Relaxed structures: amorphous Si56Ge24Mg20 oxide

A learned potential made each cell by melting and quenching, and DFT then relaxed it at 0 K.

A cell of the glass, with its volume free (Ge9Mg7O65Si20), relaxed in r2SCAN+rVV10:
101
Lattice="11.2172 0 0 0 11.2172 0 0 0 11.2172" pbc="T T T"
O 3.512 0.29 0.071
Si 8.402 4.672 0.21
Si 3.463 9.846 0.261
O 9.614 5.785 0.357
O 5.895 0.539 0.917
O 2.543 4.552 0.893
O 4.153 2.706 1.031
Si 4.402 1.015 1.212
Mg 0.416 9.27 1.236
Si 7.351 11.078 1.154
Si 0.748 1.265 1.41
O 7.598 4.663 1.648
O 1.425 11.048 1.709
O 3.608 9.62 1.839
O 7.39 9.589 1.755
O 10.453 1.145 1.865
O 7.951 0.958 2.17
Ge 2.739 3.397 2.193
O 1.361 2.43 2.415
O 9.961 9.282 2.609
O 3.745 0.932 2.695
Si 9.288 1.431 2.902
Si 8.401 8.945 2.88
Ge 2.668 10.673 3.049
O 8.038 7.405 3.145
Ge 7.923 4.08 3.239
O 9.267 2.967 3.329
O 1.34 9.104 3.327
O 3.457 4.13 3.539
O 6.46 3.277 3.792
O 3.207 6.983 3.874
O 5.954 6.118 4.087
Mg 10.963 10.148 4.147
O 1.217 0.388 4.192
O 9.403 0.509 4.278
O 7.935 9.636 4.279
O 8.373 5.229 4.444
Si 7.512 6.618 4.482
Ge 2.531 8.477 4.504
O 3.509 9.933 4.461
O 6.653 0.655 4.648
Ge 4.478 6.399 4.922
Si 8.01 11.051 4.991
Ge 6.103 2.227 5.12
Si 3.393 3.59 5.084
O 4.37 2.332 5.242
O 1.923 3.044 5.437
Ge 1.452 1.354 5.612
O 3.761 4.967 5.879
O 7.572 7.298 5.896
O 1.852 8.152 6.073
O 10.931 9.808 6.132
O 4.531 7.415 6.312
O 2.587 0.418 6.513
O 8.24 10.964 6.544
O 11.206 1.671 6.57
O 6.619 2.595 6.748
O 10.852 7.104 6.75
Si 0.441 8.535 6.814
Mg 6.278 7.275 7.231
Mg 10.002 0.061 7.343
O 10.744 4.437 7.259
Mg 3.464 6.29 7.627
Si 10.786 2.857 7.729
Si 3.311 0.438 7.941
Si 11.1 5.933 7.859
O 4.471 1.563 7.958
Si 6.019 1.998 8.157
O 5.422 5.781 8.19
Mg 7.391 10.274 8.166
O 9.552 2.014 8.291
O 3.913 10.216 8.257
O 1.446 6.218 8.448
O 6.063 8.783 8.431
O 0.799 8.915 8.374
O 6.881 0.82 8.802
O 0.767 2.972 8.804
O 9.247 10.233 8.836
O 2.147 0.771 9.014
O 3.426 7.765 8.988
O 10.054 6.254 9.055
Si 4.586 8.986 9.053
O 6.162 3.175 9.274
Ge 6.02 4.902 9.528
Ge 1.637 7.933 9.575
Mg 8.39 1.721 9.836
Si 1.718 2.121 9.752
O 3.032 3.088 9.899
O 7.439 5.46 10.324
Si 9.449 9.92 10.4
Si 10.066 6.933 10.529
O 9.155 8.293 10.643
O 4.741 9.303 10.635
O 4.742 4.994 10.75
O 0.416 7.385 10.83
O 2.125 9.129 10.897
O 8.76 3.197 10.985
O 8.22 11.003 10.987
Si 3.655 3.918 11.101
O 10.787 10.33 11.099
O 0.997 1.84 11.153

A cell of the glass, with its volume free (Ge8Mg7O63Si20), relaxed in r2SCAN+rVV10:
98
Lattice="10.7874 0 0 0 10.7874 0 0 0 10.7874" pbc="T T T"
O 7.186 6.889 0.097
O 1.101 9.195 0.342
Si 0.206 5.195 0.405
O 5.615 3.222 0.729
O 9.503 5.831 0.699
O 6.531 0.783 0.825
Si 10.035 2.47 0.806
Ge 3.827 3.804 0.782
Mg 4.579 1.127 1.023
O 6.828 9.245 1.121
Ge 7.199 3.868 1.264
Mg 3.675 7.041 1.282
O 8.561 2.791 1.439
O 3.884 5.212 1.728
Ge 6.829 7.564 1.671
O 3.269 2.401 1.785
O 1.056 5.057 1.772
Si 1.267 9.063 1.935
O 0.204 2.232 2.073
O 1.883 7.53 2.23
O 5.292 7.215 2.332
O 4.802 10.413 2.297
O 2.354 10.123 2.463
Ge 6.722 10.625 2.509
O 8.536 10.768 2.548
O 7.117 4.97 2.596
O 10.694 9.331 2.7
Si 1.194 6.143 2.986
O 8.03 7.454 3.019
Mg 5.067 5.393 3.317
Si 3.64 10.305 3.449
Si 9.717 10.319 3.537
Mg 8.842 5.627 3.567
O 10.576 6.436 3.596
O 6.435 1.227 3.655
Si 0.236 2.277 3.682
Ge 3.357 2.561 3.651
O 4.599 3.648 3.906
O 6.563 9.392 3.883
O 2.333 5.555 4
O 10.536 0.793 4.169
O 3.624 0.915 4.242
O 1.699 2.702 4.2
O 10.103 3.526 4.25
Si 7.773 8.458 4.332
O 3.626 9.118 4.528
O 9.085 9.329 4.707
O 4.85 6.896 5.143
Ge 6.567 1.085 5.375
O 8.962 5.372 5.619
O 7.394 7.446 5.574
Si 10.182 4.331 5.702
Si 2.23 5.561 5.655
Si 3.756 8.055 5.736
O 8.211 1.574 5.796
O 6.263 4.925 5.803
O 2.407 7.176 5.906
O 5.54 2.327 6.07
O 0.744 5.099 6.077
Si 6.089 6.53 6.115
O 3.262 4.48 6.309
O 6.312 10.489 6.483
Si 6.016 3.665 6.802
O 9.963 3.234 6.873
O 4.373 8.543 7.113
Si 8.673 2.32 7.155
Mg 8.461 6.473 7.163
O 7.408 3.285 7.637
O 6.334 6.653 7.688
O 4.123 0.447 7.762
Si 5.595 10.623 7.944
O 2.492 2.502 8.147
O 5.06 3.901 8.129
Ge 3.227 4.138 8.143
O 2.618 5.833 8.195
O 9.077 1.315 8.319
Mg 5.007 7.659 8.74
O 1.717 8.265 8.779
O 6.485 0.871 8.935
Si 3.225 1.237 8.866
O 8.981 6.227 8.915
O 10.758 10.148 8.851
O 5.765 9.427 9.163
Si 9.582 0.282 9.424
Si 2.242 6.845 9.387
O 2.312 0.081 9.546
Mg 6.009 2.737 9.518
Si 1.304 9.611 9.567
O 8.467 9.985 9.863
O 4.222 1.745 10.032
O 3.204 4.266 10.037
O 3.629 7.259 10.162
Si 8.343 5.879 10.298
O 1.04 6.196 10.257
Ge 6.847 10.356 10.334
O 7.549 4.414 10.368
O 10.047 1.133 10.71
O 10.667 3.681 10.686

A cell of the glass, with its volume free (Ge9Mg7O65Si20), relaxed in r2SCAN+rVV10:
101
Lattice="11.1619 0 0 0 11.1619 0 0 0 11.1619" pbc="T T T"
O 1.905 6.518 0.189
O 1.538 2.949 0.291
O 8.295 3.408 0.305
O 6.042 1.952 0.689
O 4.541 5.656 0.754
O 8.239 8.875 0.756
Si 5.23 0.647 1.203
Si 8.386 7.337 1.179
Si 7.152 2.874 1.363
O 0.625 8.824 1.386
O 10.552 2.099 1.579
Si 0.829 2.944 1.752
Mg 1.889 5.688 1.864
O 6.14 10.649 1.879
O 6.373 4.135 2.038
O 9.79 7.14 1.964
Si 4.946 4.878 2.107
O 7.161 6.939 2.148
O 4.194 1.218 2.307
O 0.614 4.384 2.336
O 7.893 2.036 2.528
O 3.688 3.884 2.455
Si 11.031 7.98 2.53
O 1.767 2.039 2.713
Ge 9.526 1.914 3.04
Si 3.322 2.354 3.033
O 4.958 6.044 3.244
O 0.862 6.848 3.269
Si 6.186 7.11 3.424
Si 6.44 10.059 3.355
O 9.946 0.317 3.508
O 5.665 8.637 3.529
O 10.572 8.998 3.67
O 7.999 9.7 3.718
Si 9.495 10.082 4.193
O 9.782 3.091 4.288
O 5.959 0.03 4.371
O 3.529 2.397 4.62
Ge 0.236 6.118 4.828
O 9.683 6.414 4.807
O 6.908 6.621 4.768
O 6.493 2.545 5.331
O 0.582 4.462 5.33
O 2.393 10.919 5.266
Si 6.157 1.027 5.625
Si 10.809 3.121 5.556
Ge 3.21 1.126 5.823
Ge 8.267 6.558 5.824
O 9.85 10.167 5.757
Mg 0.583 10.868 5.817
O 0.214 1.669 5.869
O 0.964 7.237 5.935
O 8.044 4.876 6.43
O 4.804 0.901 6.523
Mg 6.141 4.033 6.475
O 7.306 0.286 6.583
O 3.212 6.27 6.867
O 10.046 3.347 7.046
O 8.226 7.799 7.012
O 2.468 2 7.184
Si 1.89 7.122 7.265
Mg 8.81 9.799 7.348
O 5.857 5.968 7.432
O 4.277 3.958 7.487
Si 8.674 3.965 7.623
O 2.38 8.577 7.708
Si 4.345 5.612 7.804
O 0.753 10.837 7.821
Mg 10.938 1.399 7.871
O 7.501 2.86 7.949
Ge 7.547 1.069 8.173
Si 3.233 2.92 8.255
O 9.185 0.54 8.352
O 1.046 6.364 8.4
Mg 6.981 7.632 8.596
Ge 2.07 10.03 8.606
O 3.656 10.749 8.634
O 8.836 4.849 8.946
O 2.035 3.72 8.991
O 6.169 0.529 9.064
O 8.054 9.273 9.11
O 4.07 2.093 9.352
O 3.979 5.782 9.367
Si 4.607 0.565 9.498
O 11.032 2.225 9.626
Si 0.85 3.432 10.057
Ge 0.74 6.372 10.125
O 6.245 4.716 10.216
O 5.951 7.345 10.183
O 11.144 4.782 10.302
O 10.862 7.813 10.255
O 1.702 9.656 10.283
Si 5.188 5.99 10.448
Ge 7.964 4.812 10.461
Ge 8.52 10.012 10.615
O 10.366 10.305 10.794
Mg 9.968 1.204 10.909
O 4.5 0.084 11.045
O 8.183 0.485 11.003
Si 0.337 9.134 10.969
O 8.482 6.318 11.098

A cell of the glass, with its volume free (Ge8Mg7O63Si20), relaxed in r2SCAN+rVV10:
98
Lattice="11.0426 0 0 0 11.0426 0 0 0 11.0426" pbc="T T T"
O 10.473 3.113 0.078
Ge 3.741 4.191 0.194
O 1.967 0.097 0.442
O 0.699 8.688 0.377
O 2.904 5.735 0.515
Ge 3.752 7.323 0.491
O 7.547 7.378 0.689
O 5.347 4.483 0.821
Ge 9.709 4.457 0.854
O 2.842 2.897 0.971
O 7.991 4.325 1.003
Mg 5.999 0.506 1.529
O 6.507 9.709 1.511
Ge 2.66 1.256 1.583
Si 6.579 8.179 1.737
Si 6.59 4.134 1.78
O 4.998 7.536 1.78
Si 0.961 8.371 1.991
O 2.505 7.888 2.084
O 4.085 0.541 2.211
O 6.393 2.616 2.319
O 10.46 4.61 2.415
O 11.01 7.17 2.375
O 0.538 9.685 2.794
O 1.42 1.369 2.854
O 6.644 5.063 3.113
O 7.046 7.659 3.246
Si 10.934 5.865 3.304
Mg 3.896 7.702 3.448
O 6.24 0.425 3.743
Ge 0.635 0.1 3.755
Ge 6.559 2.079 3.994
O 1.319 5.582 4.012
Si 6.529 6.357 4.07
Mg 4.416 10.978 4.079
O 10.12 0.679 4.225
O 8.195 2.453 4.429
O 9.897 6.156 4.495
O 3.554 9.244 4.541
O 5.005 6.561 4.587
O 2.972 3.8 4.778
O 5.5 3.027 5.041
O 3.514 1.216 5.245
O 1.378 10.584 5.215
Si 9.101 1.384 5.257
Si 1.812 4.766 5.321
O 7.466 6.122 5.428
Si 3.971 2.72 5.472
Si 2.462 9.499 5.712
Si 9.053 6.214 5.832
O 8.172 0.293 5.989
O 0.589 4.072 6.103
O 1.641 8.182 6.189
O 9.763 2.291 6.4
O 2.5 5.8 6.376
Mg 4.574 6.291 6.461
O 9.417 7.486 6.743
O 9.207 4.875 6.778
O 5.705 10.788 6.766
Si 10.333 3.658 6.981
O 3.227 10.094 7.012
O 3.658 2.886 7.094
Mg 2.647 1.126 7.21
Si 7.271 10.778 7.206
Si 2.019 7.09 7.347
O 5.216 4.758 7.389
O 0.839 0.92 7.502
O 6.08 7.167 7.521
O 7.725 9.26 7.53
Mg 6.994 5.413 7.642
O 3.529 7.427 7.835
O 10.211 9.859 7.836
Si 9.159 8.646 7.863
Si 4.541 10.579 7.928
Si 4.681 3.511 8.247
O 10.615 3.443 8.547
O 0.949 6.818 8.453
Si 0.141 11 8.512
O 7.433 0.55 8.568
O 3.96 0.808 8.634
O 6.037 2.738 8.608
Ge 5.044 7.762 8.752
O 5.121 9.475 8.953
O 1.194 9.979 9.278
O 7.614 5.53 9.391
O 9.259 7.943 9.377
Si 6.977 1.777 9.544
O 3.755 3.887 9.524
O 10.397 0.899 9.612
Si 9.964 2.462 9.696
O 8.376 2.63 9.651
Mg 0.063 7.311 10.028
O 4.973 6.929 10.263
Ge 8.311 6.691 10.352
O 3.123 8.757 10.672
Si 1.844 9.749 10.714
O 6.352 1.373 10.916
O 9.897 5.999 10.989

A cell of the glass, with its volume free (Ge9Mg7O65Si20), relaxed in r2SCAN+rVV10:
101
Lattice="11.1989 0 0 0 11.1989 0 0 0 11.1989" pbc="T T T"
O 0.574 4.76 0.043
O 4.829 7.632 0.335
Si 0.475 3.11 0.427
O 2.363 6.545 0.616
O 10.003 6.844 0.645
Si 8.907 8.035 0.835
O 7.035 10.875 0.867
O 9.863 9.325 1.112
Si 3.888 6.758 1.269
Si 10.749 10.681 1.314
O 4.465 5.277 1.608
O 9.668 0.619 1.729
Mg 0.347 6.916 1.911
O 0.584 2.936 2.018
O 7.875 7.795 2.096
Ge 8.046 0.249 2.177
O 0.605 10.471 2.528
O 3.465 7.518 2.625
O 7.5 1.667 2.93
O 5.54 3.156 2.92
Si 4.566 4.411 2.969
O 0.38 5.376 3.038
O 5.367 9.194 3.216
Si 0.11 3.818 3.291
O 3.111 3.798 3.337
Ge 7.065 8.792 3.286
O 8 10.238 3.443
O 0.721 7.905 3.617
O 9.788 3.439 3.657
Si 3.96 8.589 3.75
Si 6.512 2.377 3.962
Ge 1.087 9.582 3.955
O 2.855 9.736 3.99
O 5.042 5.416 4.174
O 8.773 5.685 4.432
O 0.958 3.549 4.699
Mg 0.918 6.277 4.718
O 7.135 7.858 4.741
O 7.348 3.488 4.775
Si 8.843 4.081 4.813
Si 2.586 3.726 4.875
O 5.794 1.389 5.029
O 4.077 7.698 5.125
O 2.697 5.396 5.28
Si 8.291 6.932 5.34
Si 4.187 6.106 5.368
O 0.392 10.061 5.475
O 9.554 7.807 5.836
O 3.242 2.771 5.911
O 0.595 1.514 6.326
O 9.428 3.807 6.283
O 0.127 5.715 6.391
O 7.574 6.176 6.606
Ge 5.782 0.999 6.747
Mg 0.137 3.447 6.741
O 4.78 5.74 6.819
Ge 0.16 11.148 6.857
O 7.374 0.317 7.114
Ge 10.594 7.131 7.113
Mg 2.562 1.488 7.226
O 4.391 0.099 7.293
O 0.706 8.213 7.493
O 9.814 10.805 7.598
Mg 8.818 4.953 7.726
Ge 6.202 6.138 7.702
O 5.854 2.418 7.826
Si 8.54 0.369 8.243
O 1.417 3.173 8.218
O 1.35 11.119 8.236
O 9.558 6.719 8.432
O 6.983 4.813 8.587
O 5.951 7.496 8.704
O 3.115 8.27 8.656
O 8.971 1.866 8.766
Si 1.58 8.04 8.865
Mg 4.157 9.911 8.889
O 3.589 2.162 9.042
O 9.905 4.263 9.163
Si 5.2 2.218 9.298
Si 2.363 3.133 9.473
O 1.101 6.521 9.487
O 8.058 10.832 9.607
Si 9.275 2.987 9.896
O 5.794 0.915 10.035
O 2.913 4.617 9.952
O 0.875 8.956 10.017
Ge 1.465 10.628 10.016
Mg 10.302 5.991 10.07
O 5.783 9.532 10.106
O 5.41 3.535 10.226
Si 6.716 4.485 10.206
O 3.116 10.818 10.276
Ge 6.253 7.704 10.455
Si 6.69 10.826 10.478
Si 1.842 5.604 10.597
O 7.925 3.504 10.658
O 1.725 2.483 10.831
O 7.933 8.207 10.758
O 6.638 5.912 10.896
O 10.277 2.555 11.081
O 0.298 0.039 11.194

A cell of the glass, with its volume free (Ge8Mg8O64Si20), relaxed in r2SCAN+rVV10:
100
Lattice="11.2917 0 0 0 11.2917 0 0 0 11.2917" pbc="T T T"
O 10.636 8.699 0.138
O 10.852 2.526 0.191
O 6.457 11.131 0.537
O 7.993 8.412 0.594
O 9.138 10.816 0.607
O 3.863 4.765 0.659
O 5.99 6.537 0.921
O 10.156 5.04 1.056
Si 2.783 3.662 1.223
O 6.359 4.04 1.374
Si 5.236 5.18 1.427
Mg 8.191 4.829 1.697
Ge 7.786 11.107 1.726
O 3.698 2.498 1.968
O 7.786 1.531 2.118
Mg 5.904 2.322 2.233
O 1.688 4.226 2.269
Mg 10.961 4.346 2.725
O 9.149 3.588 2.892
O 4.767 5.408 2.975
O 8.112 6.351 2.99
O 7.964 10.102 3.053
O 5.239 0.775 3.233
Mg 7.567 8.289 3.276
O 5.68 8.226 3.386
Ge 3.721 1.443 3.506
Si 8.263 2.395 3.466
O 2.394 0.282 3.68
Ge 4.842 6.881 3.906
O 6.862 2.981 3.99
O 0.241 2.868 4.077
Mg 1.942 3.834 4.179
O 10.722 5.678 4.273
O 3.145 7.193 4.305
O 9.082 1.419 4.491
Ge 9.039 6.12 4.456
O 3.438 2.729 4.677
Ge 10.743 1.616 4.949
O 0.194 0.041 5.099
O 8.475 7.813 5.09
Si 1.794 11.018 5.075
Mg 6.736 4.298 5.366
O 5.614 6.092 5.417
O 2.13 9.461 5.362
O 8.583 4.908 5.637
Si 2.727 7.997 5.661
O 1.54 4.329 6.019
Mg 10.683 4.496 5.965
O 2.434 0.581 6.314
Mg 3.626 3.362 6.494
O 1.664 7.112 6.488
O 10.682 2.463 6.565
O 4.102 7.924 6.588
Si 8.296 8.387 6.61
O 5.653 3.468 6.749
Si 4.755 6.444 6.788
O 3.556 5.357 6.852
O 7.021 9.388 6.889
Si 1.805 5.57 7.04
O 9.642 9.151 7.036
O 4.624 10.582 7.073
O 6.765 0.761 7.241
Si 3.423 0.266 7.544
O 11.207 5.653 7.495
O 8.153 7.104 7.57
Si 6.167 10.566 7.598
Ge 5.867 2.15 7.828
O 4.087 1.749 7.907
O 10.216 0.108 8.061
O 5.695 6.338 8.074
Ge 10.504 1.789 8.177
Si 10.061 9.853 8.419
Si 7.235 6.246 8.55
O 7.781 4.738 8.59
O 9.006 2.426 8.738
O 1.931 5.209 8.671
O 2.545 10.926 8.721
O 0.172 9.277 8.967
O 0.659 2.079 9.109
Si 0.385 5.577 9.05
O 6.062 10.548 9.223
O 6.489 2.615 9.412
Si 7.93 3.379 9.448
O 8.956 9.533 9.591
O 10.766 4.488 9.795
O 7.302 6.843 10.03
O 0.456 6.88 9.987
Si 0.5 8.438 10.322
Ge 2.453 10.645 10.44
Si 0.922 2.017 10.732
O 1.94 9.017 10.813
Si 5.553 10.353 10.761
O 8.508 3.722 10.932
O 5.554 8.739 10.947
O 4.058 10.929 11.012
O 1.306 0.484 11.124
O 2.104 3.022 11.169
Si 10.133 3.971 11.186
Si 9.179 9.365 11.214
Si 6.674 7.64 11.271
